Relaxed surfaces of Zr8Ge8AsTe5Sb2 (P4mm)

Miller indices refer to the conventional cell with roughly a = 7.7 Å, c = 8.6 Å. A slab's termination, or an adsorbate's site, needn't be the most stable one. Unless it was free, the lattice is the bulk crystal's, which may come from another functional.

A (001) slab with H added as an adsorbate (AsGe8HSb2Te5Zr8), relaxed in RPBE with the first 16 atoms held:
25
Lattice="7.7779 0 0 0 7.7779 0 0 0 21.6256" pbc="T T F"
Te 1.944 1.944 6.136
Te 5.834 1.944 6.136
Te 1.944 5.834 6.136
Te 5.834 5.834 6.136
Zr 0 0 7.424
Zr 3.889 0 7.427
Zr 0 3.889 7.427
Zr 3.889 3.889 7.428
Ge 1.939 0 9.584
Ge 5.839 0 9.584
Ge 0 1.939 9.584
Ge 3.889 1.945 9.601
Ge 1.945 3.889 9.601
Ge 5.833 3.889 9.601
Ge 0 5.839 9.584
Ge 3.889 5.833 9.601
Zr 1.93 1.93 11.802
Zr 5.848 1.93 11.802
Zr 1.93 5.848 11.802
Zr 5.848 5.848 11.802
As 0 0 12.648
Sb 3.889 0 12.886
Sb 0 3.889 12.886
Te 3.889 3.889 13.105
H 0 0 14.184

A (001) slab with OH added as an adsorbate (AsGe8HOSb2Te5Zr8), relaxed in RPBE with the first 16 atoms held:
26
Lattice="7.7779 0 0 0 7.7779 0 0 0 21.6256" pbc="T T F"
Te 1.944 1.944 6.136
Te 5.834 1.944 6.136
Te 1.944 5.834 6.136
Te 5.834 5.834 6.136
Zr 0 0 7.424
Zr 3.889 0 7.427
Zr 0 3.889 7.427
Zr 3.889 3.889 7.428
Ge 1.939 0 9.584
Ge 5.839 0 9.584
Ge 0 1.939 9.584
Ge 3.889 1.945 9.601
Ge 1.945 3.889 9.601
Ge 5.833 3.889 9.601
Ge 0 5.839 9.584
Ge 3.889 5.833 9.601
Zr 1.814 1.941 11.812
Zr 5.964 1.941 11.812
Zr 1.992 5.949 11.811
Zr 5.786 5.949 11.811
As 0 7.697 12.506
O 0 2.834 12.701
H 0 3.823 12.834
Sb 3.889 0.095 12.935
Te 3.889 3.877 13.093
Sb 0 5.783 14.231

A (001) slab with OH added as an adsorbate (AsGe8HOSb2Te5Zr8), relaxed in RPBE with the first 16 atoms held:
26
Lattice="7.7779 0 0 0 7.7779 0 0 0 21.6256" pbc="T T F"
Te 1.944 1.944 6.136
Te 5.834 1.944 6.136
Te 1.944 5.834 6.136
Te 5.834 5.834 6.136
Zr 0 0 7.424
Zr 3.889 0 7.427
Zr 0 3.889 7.427
Zr 3.889 3.889 7.428
Ge 1.939 0 9.584
Ge 5.839 0 9.584
Ge 0 1.939 9.584
Ge 3.889 1.945 9.601
Ge 1.945 3.889 9.601
Ge 5.833 3.889 9.601
Ge 0 5.839 9.584
Ge 3.889 5.833 9.601
Zr 1.877 1.959 11.794
Zr 5.899 1.958 11.796
Zr 1.88 5.819 11.8
Zr 5.899 5.817 11.798
As 0 7.777 12.408
Sb 3.889 0.001 12.843
Sb 0 3.887 13.036
Te 3.888 3.883 13.118
O 3.881 7.649 14.88
H 3.951 0.764 15.26
